Relaxed structures: Mn2Co3Ga

In Mn2Co3Ga, one Ga atom in 6 was replaced by Al or Ge. All runs used one cell of 36 atoms, in which the atoms and the lattice relaxed.

Al substituting for Ga in Mn2Co3Ga (P-3m1), 1 in 6, spin-polarized, relaxed in PBEsol:
{"group": "P31m", "cell": {"a": 6.886, "c": 9.759}, "sites": [["Al", "1a", 0, 0, 0.3329], ["Co", "1a", 0, 0, 0.0804], ["Co", "1a", 0, 0, 0.5819], ["Co", "2b", "1/3", "2/3", 0.08], ["Co", "2b", "1/3", "2/3", 0.5823], ["Co", "3c", 0, 0.3329, 0.4172], ["Co", "3c", 0, 0.3333, 0.9201], ["Co", "3c", 0, 0.6666, 0.7545], ["Co", "3c", 0, 0.6671, 0.2458], ["Ga", "2b", "1/3", "2/3", 0.333], ["Ga", "3c", 0, 0.3334, 0.6669], ["Mn", "1a", 0, 0, 0.832], ["Mn", "2b", "1/3", "2/3", 0.832], ["Mn", "3c", 0, 0.3327, 0.1681], ["Mn", "3c", 0, 0.6667, 0.0002], ["Mn", "3c", 0, 0.6673, 0.4999]]}

Al substituting for Ga in Mn2Co3Ga (P-3m1), 1 in 6, spin-polarized, relaxed in r2SCAN:
{"group": "P31m", "cell": {"a": 6.945, "c": 9.856}, "sites": [["Al", "1a", 0, 0, 0.3332], ["Co", "1a", 0, 0, 0.082], ["Co", "1a", 0, 0, 0.582], ["Co", "2b", "1/3", "2/3", 0.0817], ["Co", "2b", "1/3", "2/3", 0.5825], ["Co", "3c", 0, 0.333, 0.4171], ["Co", "3c", 0, 0.3333, 0.9186], ["Co", "3c", 0, 0.6665, 0.752], ["Co", "3c", 0, 0.6669, 0.2481], ["Ga", "2b", "1/3", "2/3", 0.3333], ["Ga", "3c", 0, 0.3333, 0.6666], ["Mn", "1a", 0, 0, 0.8321], ["Mn", "2b", "1/3", "2/3", 0.8322], ["Mn", "3c", 0, 0.3326, 0.1683], ["Mn", "3c", 0, 0.6667, 0.0002], ["Mn", "3c", 0, 0.6678, 0.4995]]}

Ge substituting for Ga in Mn2Co3Ga (P-3m1), 1 in 6, spin-polarized, relaxed in PBEsol:
{"group": "P31m", "cell": {"a": 6.89, "c": 9.767}, "sites": [["Co", "1a", 0, 0, 0.0819], ["Co", "1a", 0, 0, 0.5799], ["Co", "2b", "1/3", "2/3", 0.0801], ["Co", "2b", "1/3", "2/3", 0.5823], ["Co", "3c", 0, 0.3303, 0.4169], ["Co", "3c", 0, 0.3334, 0.92], ["Co", "3c", 0, 0.6663, 0.7541], ["Co", "3c", 0, 0.6694, 0.247], ["Ga", "2b", "1/3", "2/3", 0.333], ["Ga", "3c", 0, 0.3325, 0.6669], ["Ge", "1a", 0, 0, 0.3331], ["Mn", "1a", 0, 0, 0.8318], ["Mn", "2b", "1/3", "2/3", 0.8319], ["Mn", "3c", 0, 0.3355, 0.1672], ["Mn", "3c", 0, 0.6641, 0.501], ["Mn", "3c", 0, 0.667, 0.9998]]}

Ge substituting for Ga in Mn2Co3Ga (P-3m1), 1 in 6, spin-polarized, relaxed in r2SCAN:
{"group": "P31m", "cell": {"a": 6.947, "c": 9.858}, "sites": [["Co", "1a", 0, 0, 0.0834], ["Co", "1a", 0, 0, 0.5802], ["Co", "2b", "1/3", "2/3", 0.0817], ["Co", "2b", "1/3", "2/3", 0.5825], ["Co", "3c", 0, 0.3305, 0.4168], ["Co", "3c", 0, 0.3335, 0.9185], ["Co", "3c", 0, 0.6663, 0.7519], ["Co", "3c", 0, 0.6694, 0.249], ["Ga", "2b", "1/3", "2/3", 0.3333], ["Ga", "3c", 0, 0.3326, 0.6666], ["Ge", "1a", 0, 0, 0.3334], ["Mn", "1a", 0, 0, 0.8321], ["Mn", "2b", "1/3", "2/3", 0.8322], ["Mn", "3c", 0, 0.3355, 0.1673], ["Mn", "3c", 0, 0.6644, 0.5007], ["Mn", "3c", 0, 0.667, 0.9998]]}
